Relaxed point defects in MgZnSeS (P3m1)

Each is one defect in a periodic cell, named by the atoms that it adds and removes. Nearby atoms may have rearranged, and its site needn't be the most stable one. Unless it was free, the lattice is the bulk crystal's, which may come from another functional.

Se in place of one Mg atom (Mg11S12Se13Zn12, charge -1, atomic moments summing to 0.6 μB), relaxed in r2SCAN:
48
Lattice="8.0324 0 -6.5272 -4.0162 6.9562 -6.5272 4.0162 6.9562 6.5272" pbc="T T T"
Se 4.022 6.967 -9.189
Se 6.009 3.495 -9.106
Se -0.016 6.999 -9.137
Se 6.029 10.424 -9.127
Mg 4.047 6.948 -6.603
Mg 0.117 7.081 -6.588
Mg 6.054 3.444 -6.508
Mg 8.038 6.88 -6.504
Mg 6.077 10.395 -6.547
Se 8.095 12.809 -6.272
S 8.028 2.348 -5.824
S 3.964 2.374 -5.784
S 2.05 5.835 -5.792
S 6.005 5.779 -5.78
S 4.022 9.239 -5.803
S 0.032 9.351 -5.79
S -1.594 5.679 -5.669
S 8.014 9.166 -5.734
S 5.663 12.608 -5.708
Zn 8.051 2.355 -3.574
Zn 2.029 5.834 -3.451
Zn 0.016 9.317 -3.452
Zn 4.031 9.291 -3.469
Zn 4.007 2.362 -3.447
Zn -1.95 5.824 -3.374
Zn 6.025 5.793 -3.442
Zn 8.032 9.279 -3.406
Zn 6 12.764 -3.417
Se 1.985 3.511 -2.63
Se 6.038 3.477 -2.606
Se 8.035 6.947 -2.613
Se 0.048 7.004 -2.561
Se 4.033 6.977 -2.598
Se 6.018 10.439 -2.574
Se 2.03 10.457 -2.615
Mg 7.929 7.045 -0.052
Mg 1.957 3.451 -0.014
Mg 6.074 3.52 -0.017
Mg 3.976 6.959 0
Mg 1.891 10.447 -0.022
Mg 5.947 10.466 0.017
S 5.982 5.825 0.745
S 3.954 9.265 0.727
S 2.014 5.765 0.76
Zn 2.059 5.795 3.104
Zn 5.98 5.835 3.091
Zn 3.979 9.274 3.07
Se 4.01 6.982 3.916

Se in place of one Mg atom (Mg11S12Se13Zn12, charge -3, atomic moments summing to 0.7 μB), loosely relaxed in r2SCAN:
48
Lattice="8.0324 0 -6.5272 -4.0162 6.9562 -6.5272 4.0162 6.9562 6.5272" pbc="T T T"
Zn 4.026 9.251 -9.617
Se 5.934 3.561 -9.192
Se -0.023 6.936 -9.088
Se 3.984 6.913 -9.112
Se 6.12 10.36 -8.86
Mg 6.259 3.311 -6.574
Mg 7.978 6.845 -6.571
Mg 3.992 6.964 -6.556
Mg 2.078 3.464 -6.464
Mg -0.087 6.911 -6.478
Mg 1.95 10.407 -6.394
Mg 6.067 10.435 -6.315
S -2.047 5.752 -5.868
S 4.128 2.261 -5.83
S 2.005 5.825 -5.784
S 5.917 5.772 -5.796
S 8.071 9.153 -5.771
S -0.076 9.25 -5.717
S 3.999 9.241 -5.718
S 6.094 12.695 -5.702
S 8.148 3.44 -5.011
Zn -2.058 5.797 -3.624
Zn 4.075 2.267 -3.492
Zn 5.969 12.708 -3.461
Zn 5.98 5.743 -3.438
Zn 2.085 5.851 -3.424
Zn -0.025 9.222 -3.374
Zn 4.028 9.19 -3.368
Zn 8.055 9.214 -3.44
Se 2.105 3.508 -2.774
Se 8.059 6.853 -2.689
Se -0.03 6.886 -2.639
Se 2.022 10.376 -2.598
Se 6.037 10.378 -2.555
Se 4.059 6.942 -2.467
Se 5.93 3.454 -2.412
Se -0.018 1.433 -0.663
Mg 1.847 3.231 -0.181
Mg 8.245 6.875 -0.075
Mg 2.032 10.429 0.03
S 2.04 5.729 0.394
Mg 4.086 6.977 0.456
S 6.202 5.776 0.699
S 4.062 9.363 0.792
Zn 1.644 5.328 2.669
Zn 6.048 5.753 3.059
Se 3.855 6.699 3.28
Zn 3.993 9.196 3.362

Mg in place of one S atom (Mg13S11Se12Zn12, charge +4), relaxed in r2SCAN:
48
Lattice="8.0324 0 -6.5272 -4.0162 6.9562 -6.5272 4.0162 6.9562 6.5272" pbc="T T T"
Se 6.061 3.485 -9.328
Se -0.031 6.957 -9.205
Se 4.068 7.043 -9.17
Se 5.982 10.434 -9.109
Zn 4.031 9.288 -7.995
Mg 5.48 3.763 -6.951
Mg -0.031 6.952 -6.649
Mg 4.04 6.866 -6.304
Mg 1.868 10.427 -6.338
Mg 6.05 10.518 -6.173
S 4.013 2.288 -5.873
S 1.971 5.779 -5.928
S 8.045 9.275 -5.898
S 6.09 5.734 -5.79
S -2.035 5.842 -5.842
S -0.153 9.239 -5.773
S 6.017 12.882 -5.772
S 3.962 9.269 -5.749
Mg 8.173 2.31 -3.981
Zn 4.054 2.243 -3.561
Zn 2.003 5.81 -3.615
Zn 8.068 9.247 -3.584
Zn -1.922 5.824 -3.525
Zn 6.082 5.821 -3.435
Zn 0.017 9.232 -3.41
Zn 5.996 12.812 -3.418
Zn 4.023 9.276 -3.104
Se 2.056 3.47 -2.84
Se 6.138 3.401 -2.71
Se 0.047 6.934 -2.682
Se 4.012 6.893 -2.681
Se 8.048 6.985 -2.676
Se 1.976 10.482 -2.672
Se 6.094 10.465 -2.702
Mg 2.517 3.808 -0.455
Mg -0.021 13.27 -0.448
Mg 7.995 6.948 -0.124
Mg -0.016 6.966 -0.124
Mg 3.958 6.975 -0.065
Mg 5.996 10.398 -0.084
Mg 2.027 10.453 -0.06
S 5.983 5.8 0.607
S 4 9.272 0.624
S 1.941 5.772 0.683
Zn 6.053 5.809 2.922
Zn 4.052 9.278 2.934
Zn 1.955 5.835 3
Se 4.012 6.956 3.703

Mg in place of one S atom (Mg13S11Se12Zn12, charge -2), loosely relaxed in r2SCAN:
48
Lattice="8.0324 0 -6.5272 -4.0162 6.9562 -6.5272 4.0162 6.9562 6.5272" pbc="T T T"
Mg 5.104 8.822 -10.199
Se 6.017 3.418 -9.293
Se -0.033 6.977 -9.13
Se 4.012 6.823 -9.033
Se 6.456 10.536 -8.809
Mg 6.168 3.364 -6.708
Mg 8.074 0.469 -6.457
Mg 7.965 6.76 -6.534
Mg -0.134 6.987 -6.517
Mg 3.876 7.033 -6.494
Mg 6.121 10.491 -6.322
S -2.109 5.724 -5.87
S 3.992 2.351 -5.83
S 1.887 5.791 -5.791
S 5.83 5.86 -5.816
S 8.043 9.101 -5.771
S 0.008 9.31 -5.797
S 4 9.361 -5.801
S 6.099 12.871 -5.753
Zn 7.748 3.758 -4.682
Zn -2.07 5.714 -3.553
Zn 3.969 2.369 -3.472
Zn 5.941 5.743 -3.484
Zn 8.055 9.146 -3.453
Zn 0.17 9.292 -3.476
Zn 4.057 9.252 -3.469
Zn 1.938 5.717 -3.441
Zn 6 12.804 -3.444
Se 6.062 10.417 -2.672
Se 1.943 3.425 -2.567
Se 5.982 3.435 -2.641
Se 8.013 6.845 -2.607
Se -0.064 6.934 -2.635
Se 3.953 6.937 -2.642
Se 2.133 10.45 -2.613
Mg 5.99 3.521 -0.082
Mg 6.01 10.438 -0.067
Mg 3.996 6.894 -0.042
Mg 8.072 6.982 -0.008
Mg 1.958 10.355 -0.024
Mg 1.554 3.121 0.149
S 2.023 5.667 0.646
S 6.048 5.822 0.725
S 4.017 9.227 0.66
Zn 1.978 5.633 2.986
Zn 4.033 9.199 3.01
Zn 5.979 5.831 3.081
Se 3.965 6.937 3.884

Mg in place of one S atom (Mg13S11Se12Zn12, charge -4), loosely relaxed in r2SCAN:
48
Lattice="8.0324 0 -6.5272 -4.0162 6.9562 -6.5272 4.0162 6.9562 6.5272" pbc="T T T"
Mg 3.899 7.316 -12.078
Zn 5.985 5.791 -9.853
Se 5.956 3.389 -9.295
Se -0.044 7.039 -9.067
Se 3.984 6.975 -9.123
Se 6.286 10.586 -8.952
Mg 5.992 3.258 -6.633
Mg 3.862 6.988 -6.572
Mg -0.846 7.557 -6.58
Mg 1.941 3.63 -6.395
Mg 6.143 10.399 -6.436
S 3.886 2.279 -5.867
S 1.745 5.982 -5.923
S 5.75 5.695 -5.816
S 7.991 9.041 -5.823
S 4.068 9.304 -5.754
S -2.163 5.738 -5.654
S 5.983 12.681 -5.617
S 0.399 9.254 -5.36
Zn 7.879 2.858 -4.894
Zn 1.853 5.892 -3.629
Zn 7.979 9.194 -3.561
Zn 4.062 2.354 -3.522
Zn 5.957 5.666 -3.516
Zn 4.044 9.288 -3.419
Zn 6.005 12.726 -3.257
Se 1.98 3.531 -2.987
Zn 0.198 9.231 -3.003
Se 3.956 6.939 -2.688
Se 5.99 3.451 -2.566
Se 7.991 6.876 -2.601
Se 6.05 10.377 -2.525
Se 2.173 10.555 -2.451
Se -0.011 6.836 -2.362
Mg 0.674 2.495 -0.819
Mg 4.133 6.968 -0.126
Mg 6.094 3.515 -0.033
Mg 0.093 5.359 0.007
Mg 8.128 6.936 -0.024
Mg 1.845 10.403 0.133
S 3.958 9.277 0.57
S 6.098 5.824 0.742
S 2.305 5.897 0.92
Mg 2.276 3.448 1.331
Zn 3.981 9.236 2.85
Zn 6.005 5.888 3.093
Zn 2.146 5.933 3.24
Se 4.119 7.102 4.033

Mg in place of one S atom (Mg13S11Se12Zn12, charge +1, atomic moments summing to 0.3 μB), relaxed in r2SCAN:
48
Lattice="8.0324 0 -6.5272 -4.0162 6.9562 -6.5272 4.0162 6.9562 6.5272" pbc="T T T"
Se -0.011 6.952 -9.17
Se 4.036 7.037 -9.227
Se 5.985 10.431 -9.194
Se 6.05 3.473 -9.133
Zn 3.997 9.325 -8.288
Mg -0.038 6.933 -6.569
Mg 6.091 3.479 -6.518
Mg 3.992 6.878 -6.531
Mg 6.174 10.584 -6.512
S 1.976 5.766 -5.856
S 4.028 9.333 -5.949
S 6.162 12.917 -5.858
S 4.012 2.347 -5.838
S -1.988 5.704 -5.817
S 6.016 5.833 -5.822
S -0.025 9.24 -5.806
S 8.059 9.243 -5.839
Mg 7.919 2.375 -4.479
Zn 3.949 2.275 -3.517
Zn -1.93 5.76 -3.502
Zn 1.997 5.773 -3.521
Zn 6.057 5.844 -3.498
Zn 0.004 9.203 -3.493
Zn 8.077 9.3 -3.501
Zn 5.994 12.812 -3.535
Zn 4.018 9.29 -3.353
Se 1.977 3.461 -2.686
Se 4.01 6.947 -2.693
Se 8.042 6.98 -2.662
Se 1.981 10.45 -2.706
Se 6.044 10.477 -2.717
Se 5.982 3.489 -2.595
Se 0.021 6.934 -2.625
Mg 0.231 0.213 -0.112
Mg 1.837 3.178 -0.111
Mg 3.957 6.872 -0.075
Mg 8.089 6.998 -0.069
Mg 2.026 10.387 -0.094
Mg 6.007 10.401 -0.092
Mg 0.032 6.907 -0.033
Mg 5.889 3.563 0.054
S 4.009 9.203 0.635
S 1.98 5.602 0.654
S 6.054 5.864 0.674
Zn 1.984 5.839 2.97
Zn 6.015 5.837 3
Zn 4.002 9.257 2.97
Se 3.994 6.946 3.833

Mg in place of one S atom (Mg13S11Se12Zn12, charge -1, atomic moments summing to 0.3 μB), loosely relaxed in r2SCAN:
48
Lattice="8.0324 0 -6.5272 -4.0162 6.9562 -6.5272 4.0162 6.9562 6.5272" pbc="T T T"
Se 6.033 3.396 -9.22
Se 4.023 6.836 -9.092
Se 0.009 6.907 -9.138
Se 6.138 10.383 -9.03
Mg 6.351 3.379 -6.638
Mg -0.055 6.936 -6.534
Mg 3.926 6.987 -6.536
Mg 6.05 10.419 -6.481
Mg 8.084 0.279 -6.386
S 4.18 2.321 -5.823
S -2.036 5.73 -5.822
S 1.964 5.753 -5.796
S 5.929 5.838 -5.807
S 8.046 9.185 -5.804
S -0.163 9.262 -5.79
S 3.96 9.304 -5.794
S 6.09 12.75 -5.779
Zn 7.989 4.496 -4.837
Mg 8.113 2.196 -3.667
Zn 4.015 2.28 -3.471
Zn -2.023 5.71 -3.498
Zn 1.974 5.701 -3.453
Zn 0.023 9.229 -3.461
Zn 4.026 9.227 -3.46
Zn 8.046 9.197 -3.471
Zn 6.034 12.705 -3.455
Zn 5.981 5.724 -3.42
Se -0.019 6.893 -2.652
Se 1.997 3.395 -2.634
Se 3.982 6.905 -2.635
Se 8.043 6.891 -2.601
Se 2.033 10.388 -2.626
Se 6.039 10.366 -2.631
Se 5.963 3.405 -2.536
Mg -0.004 6.89 -0.09
Mg 1.548 3.189 -0.012
Mg 5.894 3.46 0.027
Mg 4.053 6.922 -0.046
Mg 8.093 6.935 0.008
Mg 2.015 10.376 -0.026
Mg 6.125 10.388 -0.029
S 2.058 5.75 0.714
S 4.069 9.237 0.679
S 6.052 5.794 0.754
Zn 4.031 9.204 3.022
Zn 2.09 5.727 3.104
Zn 6.009 5.774 3.105
Se 4.031 6.937 3.965

Mg in place of one S atom (Mg13S11Se12Zn12, charge -3, atomic moments summing to 0.4 μB), loosely relaxed in r2SCAN:
48
Lattice="8.0324 0 -6.5272 -4.0162 6.9562 -6.5272 4.0162 6.9562 6.5272" pbc="T T T"
Mg 3.939 7.28 -12.004
Se 5.988 3.387 -9.188
Se 3.999 6.948 -9.19
Se -0.004 7.014 -9.062
Se 6.217 10.517 -9.047
Mg 3.86 7.079 -6.641
Mg 5.776 3.415 -6.535
Mg 1.896 3.585 -6.532
Mg -0.238 7.096 -6.465
Mg 6.118 10.394 -6.496
S 3.769 2.275 -5.805
S 5.714 5.835 -5.811
S 1.852 5.9 -5.841
S 7.991 9.094 -5.808
S 4.022 9.353 -5.783
S -2.085 5.759 -5.662
S 6.004 12.686 -5.68
S 0.311 9.233 -5.476
Zn 7.736 2.881 -5.084
Zn 4.052 2.369 -3.471
Zn 5.957 5.703 -3.508
Zn 1.927 5.844 -3.502
Zn 8.018 9.197 -3.541
Zn 4.023 9.312 -3.453
Zn -1.993 5.756 -3.322
Zn 6.001 12.714 -3.332
Zn 0.176 9.215 -3.101
Se 1.99 3.505 -2.783
Se 3.978 6.978 -2.655
Se 6.027 3.461 -2.617
Se 8.008 6.894 -2.591
Se 6.048 10.384 -2.578
Se 2.132 10.544 -2.486
Se 0.013 6.837 -2.368
Mg 0.544 2.43 -0.837
Mg 6.047 3.555 -0.068
Mg 4.116 6.994 -0.088
Mg 8.113 6.95 -0.013
Mg 0.051 5.438 0.078
Mg 1.831 10.428 0.092
S 3.933 9.314 0.602
S 6.078 5.843 0.77
S 2.29 5.91 0.952
Mg 2.2 3.441 1.269
Zn 4.011 9.274 2.865
Zn 6.017 5.893 3.118
Zn 2.158 5.915 3.276
Se 4.134 7.129 4.071

Mg in place of one Se atom (Mg13S12Se11Zn12, charge +2), loosely relaxed in r2SCAN:
48
Lattice="8.0324 0 -6.5272 -4.0162 6.9562 -6.5272 4.0162 6.9562 6.5272" pbc="T T T"
Zn 2.573 5.943 -10.068
Zn 5.461 5.939 -10.075
Se 0.23 6.86 -9.231
Se 5.951 3.511 -9.08
Se 6.103 10.441 -9.135
Mg 4.012 5.251 -7.822
Mg 0.028 6.928 -6.653
Mg 6.122 3.301 -6.498
Mg 6.086 10.474 -6.534
S 2.118 5.746 -5.931
S 5.856 5.734 -5.931
S 0.052 9.233 -5.85
S 4.02 2.298 -5.831
S 8.141 2.25 -5.781
S -1.998 5.801 -5.817
S 7.99 9.205 -5.764
S 6.114 12.795 -5.819
S 4.053 9.455 -5.69
Mg 3.981 7.14 -5.271
Zn 8.087 2.773 -3.573
Zn 4.032 2.196 -3.494
Zn 0.026 9.214 -3.52
Zn 1.81 5.739 -3.421
Zn 6.014 5.746 -3.41
Zn 8.051 9.179 -3.429
Zn 4.03 9.546 -3.338
Se 2.023 3.431 -2.684
Se -0.225 6.911 -2.724
Se 8.035 6.864 -2.652
Se 3.942 7.022 -2.697
Se 6.004 3.442 -2.627
Se 1.949 10.476 -2.592
Se 6.156 10.497 -2.506
Mg 2.08 3.448 -0.091
Mg -0.085 6.939 -0.141
Mg 6.03 3.511 -0.012
Mg 3.945 6.926 0.013
Mg 8.061 6.915 -0.04
Mg 1.908 10.441 -0.004
Mg 5.914 10.269 0.109
S 1.919 5.756 0.651
S 6.006 5.834 0.681
S 3.876 9.235 0.75
Zn 2.046 5.79 2.99
Zn 6.128 5.819 3.02
Zn 3.979 9.275 3.083
Se 4.058 6.95 3.819
Mg 4.078 6.913 6.375

Mg in place of one Se atom (Mg13S12Se11Zn12, charge +4), relaxed in r2SCAN:
48
Lattice="8.0324 0 -6.5272 -4.0162 6.9562 -6.5272 4.0162 6.9562 6.5272" pbc="T T T"
Se -0.081 7.047 -9.215
Se 6.137 10.476 -9.139
Se 5.914 3.547 -9.026
Mg 4.009 4.659 -7.389
Mg 0.072 6.972 -6.653
Mg 6.035 10.505 -6.589
Mg 6.308 3.276 -6.397
S 4.008 2.453 -5.942
S 5.907 5.709 -5.945
S 2.14 5.752 -5.938
S 0.089 9.261 -5.893
S -1.883 5.736 -5.826
S 7.938 9.257 -5.812
S 5.995 12.825 -5.827
S 8.259 2.183 -5.718
S 4.037 9.488 -5.705
Mg 4.045 7.168 -5.365
Zn 5.48 12.532 -3.67
Zn 4.014 2.367 -3.576
Zn 8.133 2.864 -3.566
Zn -1.437 5.537 -3.643
Zn 0.042 9.329 -3.602
Zn 2.014 5.786 -3.451
Zn 6.073 5.77 -3.457
Zn 7.999 9.243 -3.534
Zn 3.949 9.5 -3.373
Se 1.987 3.478 -2.724
Se 6.021 3.472 -2.671
Se 0.081 7.04 -2.657
Se 4.048 7.046 -2.736
Se 8.033 6.959 -2.707
Se 1.945 10.543 -2.621
Se 6.111 10.548 -2.465
Mg 2.113 3.446 -0.115
Mg -0.037 6.95 -0.059
Mg 7.993 7.006 -0.135
Mg 1.885 10.398 -0.068
Mg 6.039 3.574 -0.042
Mg 3.915 6.89 -0.044
Mg 0.08 13.806 0.03
Mg 5.719 10.28 0.25
S 1.928 5.727 0.679
S 5.991 5.894 0.672
S 3.759 9.153 0.826
Zn 2.03 5.819 3.006
Zn 5.931 5.878 2.997
Zn 4.002 9.183 3.134
Se 3.966 6.949 3.985

Mg in place of one Se atom (Mg13S12Se11Zn12, charge -2), relaxed in r2SCAN:
48
Lattice="8.0324 0 -6.5272 -4.0162 6.9562 -6.5272 4.0162 6.9562 6.5272" pbc="T T T"
Mg 3.483 7.185 -10.307
Zn 5.718 6.01 -9.798
Se 6.066 3.49 -9.072
Se -0.105 6.954 -9.109
Zn 4.246 9.182 -8.931
Se 6.24 10.625 -8.95
Zn 2.183 5.692 -8.702
Mg 4.03 7.001 -7.315
Mg 6.079 3.442 -6.478
Mg 0.006 6.93 -6.517
Mg 6.107 10.554 -6.326
S -1.982 5.759 -5.865
S 5.924 5.852 -5.933
S 4.058 9.255 -5.862
S 2.056 5.774 -5.816
S 0.018 9.275 -5.763
S 8.012 2.141 -5.688
S 4.034 2.295 -5.735
S 8.083 9.249 -5.721
S 6.181 12.904 -5.669
Zn 5.924 5.88 -3.572
Zn 1.984 5.774 -3.466
Zn 3.973 9.222 -3.53
Zn 4.028 2.317 -3.37
Zn 0.035 9.27 -3.405
Zn 8.12 9.274 -3.358
Se 5.989 3.61 -2.656
Se 1.992 3.467 -2.563
Se 8 6.925 -2.608
Se 0.023 6.957 -2.622
Se 3.957 6.953 -2.61
Se 2.05 10.447 -2.639
Se 5.979 10.2 -2.537
Mg 6.039 3.461 -0.081
Mg -0.033 6.953 -0.056
Mg 4.007 6.909 -0.026
Mg 8.133 6.94 0.015
Mg 2.021 10.438 -0.044
Mg 6.029 10.372 0.048
Mg 1.94 3.357 0.057
S 1.963 5.729 0.703
S 6.066 5.786 0.684
S 3.994 9.236 0.738
Zn 1.951 5.832 3.034
Zn 6.022 5.796 3.027
Zn 3.995 9.325 3.085
Se 3.995 6.973 3.747
Mg 4.121 6.907 6.258

Mg in place of one Se atom (Mg13S12Se11Zn12, charge -4), loosely relaxed in r2SCAN:
48
Lattice="8.0324 0 -6.5272 -4.0162 6.9562 -6.5272 4.0162 6.9562 6.5272" pbc="T T T"
Mg 3.99 6.998 -12.815
Zn 2.214 6.577 -10.251
Se 6.031 3.413 -9.234
Se -0.075 7.01 -9.218
Se 5.976 10.376 -9.198
Zn 3.928 7.884 -9.136
Mg 4.051 5.249 -8.977
Mg 0.079 6.996 -6.656
Mg 4.014 6.982 -6.664
Mg 5.947 10.363 -6.657
Mg 5.99 3.545 -6.647
Mg 2.065 3.555 -6.556
Mg 2.017 10.393 -6.588
Mg 8.01 6.946 -6.501
S -1.905 5.84 -5.962
S 5.91 12.696 -6.008
S 7.955 2.4 -5.949
S 4.012 2.327 -5.773
S 8.007 9.285 -5.788
S 1.983 5.831 -5.686
S 6.03 5.822 -5.693
S 0.005 9.281 -5.747
S 3.985 9.275 -5.664
Zn -2.214 6.781 -3.641
Zn 4.068 2.412 -3.403
Zn 6.04 5.665 -3.37
Zn 2.02 5.812 -3.377
Zn 4.019 9.249 -3.358
Zn 8.024 9.173 -3.421
Zn -0.004 9.312 -3.349
Se 6.117 3.39 -2.592
Se 2.033 3.504 -2.57
Se 4.049 6.916 -2.552
Se 8.042 6.895 -2.603
Se 6.037 10.35 -2.574
Se 0.106 6.993 -2.528
Se 2.024 10.447 -2.537
Mg 1.954 3.459 0.048
Mg 4.002 6.951 0.005
Mg 7.965 6.971 -0.037
Mg 2.024 10.459 0.065
S 4.067 9.275 0.74
S 2.01 5.813 0.787
S 5.984 5.767 0.768
Zn 5.978 5.809 3.143
Zn 4.063 9.216 3.126
Zn 2.08 5.718 3.186
Se 4.015 6.942 4.002

Mg in place of one Se atom (Mg13S12Se11Zn12, charge +3, atomic moments summing to 0.3 μB), relaxed in r2SCAN:
48
Lattice="8.0324 0 -6.5272 -4.0162 6.9562 -6.5272 4.0162 6.9562 6.5272" pbc="T T T"
Se -0.026 6.962 -9.167
Se 5.961 3.474 -9.063
Se 6.11 10.44 -9.137
Mg 4.029 5.274 -7.939
Mg 0.047 6.949 -6.592
Mg 6.062 10.47 -6.565
Mg 6.131 3.32 -6.446
S 5.9 5.741 -5.953
S 4.015 2.311 -5.859
S 2.135 5.766 -5.94
S 0.047 9.252 -5.852
S 8.15 2.26 -5.758
S -1.948 5.769 -5.793
S 7.985 9.236 -5.797
S 6.039 12.788 -5.818
S 4.035 9.473 -5.704
Mg 4.027 7.152 -5.345
Zn 8.089 2.801 -3.563
Zn 5.758 12.64 -3.589
Zn 4.001 2.281 -3.539
Zn -1.78 5.678 -3.54
Zn 1.96 5.745 -3.464
Zn 6.061 5.747 -3.472
Zn 8.036 9.194 -3.504
Zn 0.043 9.284 -3.549
Zn 3.968 9.492 -3.367
Se 2.007 3.457 -2.686
Se 8.03 6.908 -2.675
Se 0.02 6.983 -2.657
Se 4.019 7.022 -2.73
Se 5.994 3.454 -2.648
Se 1.951 10.503 -2.587
Se 6.127 10.485 -2.501
Mg 2.075 3.459 -0.089
Mg -0.034 6.936 -0.061
Mg 8.009 6.937 -0.08
Mg 6.016 3.531 -0.032
Mg 3.951 6.925 -0.031
Mg 1.935 10.415 -0.018
Mg 0.057 13.864 0.004
Mg 5.907 10.304 0.153
S 1.957 5.755 0.686
S 5.985 5.841 0.695
S 3.888 9.217 0.773
Zn 2.034 5.797 3.017
Zn 5.965 5.83 3.022
Zn 4.025 9.207 3.093
Se 3.989 6.947 3.949

Mg in place of one Se atom (Mg13S12Se11Zn12, charge +1, atomic moments summing to 0.5 μB), relaxed in r2SCAN:
48
Lattice="8.0324 0 -6.5272 -4.0162 6.9562 -6.5272 4.0162 6.9562 6.5272" pbc="T T T"
Zn 2.679 6.659 -10.124
Zn 5.762 5.846 -10.02
Zn 3.874 8.943 -9.981
Se 0.15 6.914 -9.219
Se 5.902 10.28 -9.152
Se 5.995 3.441 -9.085
Mg 3.992 5.367 -7.944
Mg 7.962 6.934 -6.631
Mg 0.031 6.959 -6.648
Mg 6.082 10.505 -6.555
Mg 6.109 3.316 -6.476
S 5.857 5.754 -5.951
S 2.126 5.771 -5.939
S 8.125 2.244 -5.823
S 4.014 2.294 -5.805
S -1.978 5.806 -5.811
S 7.987 9.218 -5.771
S 0.043 9.255 -5.811
S 6.145 12.83 -5.792
S 4.049 9.479 -5.679
Mg 4 7.161 -5.272
Zn 1.877 5.739 -3.453
Zn -0.053 9.269 -3.469
Zn 3.986 2.265 -3.448
Zn 6.037 5.721 -3.409
Zn 8.017 9.221 -3.426
Zn 4.054 9.598 -3.324
Se 1.96 3.437 -2.674
Se -0.113 6.924 -2.694
Se 8.028 6.89 -2.653
Se 3.976 7.045 -2.698
Se 5.991 3.445 -2.647
Se 1.934 10.478 -2.577
Se 6.181 10.597 -2.526
Mg 2.049 3.433 -0.07
Mg 6.017 3.505 -0.058
Mg 3.961 6.91 0.02
Mg 8.094 6.923 -0.035
Mg 5.948 10.276 0.032
Mg 1.926 10.439 0.008
S 1.93 5.744 0.669
S 6.03 5.825 0.671
S 3.911 9.231 0.727
Zn 1.952 5.64 3.02
Zn 6.122 5.815 3.019
Zn 3.968 9.188 3.068
Se 4.009 6.85 3.783
Mg 4.09 6.937 6.334

Mg in place of one Se atom (Mg13S12Se11Zn12, charge -1, atomic moments summing to 0.5 μB), relaxed in r2SCAN:
48
Lattice="8.0324 0 -6.5272 -4.0162 6.9562 -6.5272 4.0162 6.9562 6.5272" pbc="T T T"
Mg 3.558 7.61 -10.355
Zn 5.577 5.79 -9.956
Zn 2.607 5.522 -9.212
Se 6.036 3.449 -9.102
Se 0.11 6.899 -9.115
Se 6.257 10.636 -8.863
Zn 4.259 9.246 -8.568
Mg 3.931 6.988 -7.1
Mg 7.962 6.93 -6.614
Mg 2.02 3.465 -6.495
Mg 6.038 3.464 -6.495
Mg -0.022 6.934 -6.541
Mg 6.14 10.591 -6.239
S -2.042 5.763 -5.871
S 5.89 5.848 -5.899
S 8 2.174 -5.788
S 2.041 5.822 -5.832
S 4.035 9.323 -5.847
S 4.024 2.31 -5.731
S 8.082 9.215 -5.729
S -0.033 9.269 -5.749
S 6.172 12.941 -5.573
Zn 1.94 5.813 -3.479
Zn 5.926 5.836 -3.531
Zn 3.946 9.235 -3.499
Zn 4.04 2.275 -3.364
Zn -0.03 9.234 -3.391
Zn 8.122 9.153 -3.384
Se -0.138 6.9 -2.666
Se 2.019 3.483 -2.597
Se 6.006 3.564 -2.608
Se 8.025 6.853 -2.583
Se 3.941 6.957 -2.613
Se 6.017 10.148 -2.551
Se 2.015 10.433 -2.644
Mg 2.005 10.417 -0.054
Mg 1.943 3.397 0.009
Mg 5.965 3.508 -0.014
Mg 3.994 6.937 -0.008
Mg 8.12 6.947 0.042
S 1.947 5.747 0.698
S 6.054 5.822 0.719
S 4.004 9.272 0.724
Zn 1.987 5.795 3.027
Zn 6.13 5.816 3.065
Zn 4.034 9.327 3.064
Se 4.046 6.968 3.725
Mg 4.054 6.897 6.231

Mg in place of one Se atom (Mg13S12Se11Zn12, charge -3, atomic moments summing to 0.4 μB), loosely relaxed in r2SCAN:
48
Lattice="8.0324 0 -6.5272 -4.0162 6.9562 -6.5272 4.0162 6.9562 6.5272" pbc="T T T"
Mg 2.697 7.632 -10.527
Zn 5.508 6.143 -10.294
Se 6.045 3.531 -9.28
Se 0.158 7.006 -9.232
Se 5.995 10.464 -9.1
Zn 4.692 7.997 -8.769
Zn 3.663 5.685 -8.705
Mg 5.917 3.55 -6.701
Mg 2.081 3.622 -6.628
Mg 0.068 7.007 -6.642
Mg 7.903 6.98 -6.581
Mg 1.98 10.373 -6.559
Mg 5.98 10.49 -6.508
Mg 4.011 6.944 -6.414
S -1.987 5.844 -6.078
S 7.805 2.194 -5.896
S 6.081 12.877 -5.873
S 3.979 2.349 -5.753
S 8.015 9.292 -5.792
S -0.07 9.293 -5.742
S 1.934 5.84 -5.592
S 6.038 5.753 -5.634
S 3.983 9.315 -5.644
Zn 8.026 9.29 -3.419
Zn 3.949 2.416 -3.346
Zn 6.055 5.668 -3.319
Zn 1.933 5.839 -3.268
Zn 4.045 9.246 -3.327
Zn -0.05 9.288 -3.35
Se 6.065 3.352 -2.587
Se -0.115 6.952 -2.61
Se 8.061 6.96 -2.608
Se 2.01 10.435 -2.599
Se 6.032 10.429 -2.63
Se 1.952 3.492 -2.491
Se 4.03 6.903 -2.522
Mg 8.052 6.991 -0.041
Mg 2.011 10.434 -0.021
Mg 1.83 3.398 0.133
Mg 4 6.944 0.063
S 1.919 5.793 0.704
S 6.059 5.766 0.686
S 4.074 9.32 0.663
Zn 6.203 5.797 3.047
Zn 4.012 9.34 3.02
Zn 2.004 5.752 3.062
Se 4.086 6.95 3.646
Mg 4.016 6.945 6.172
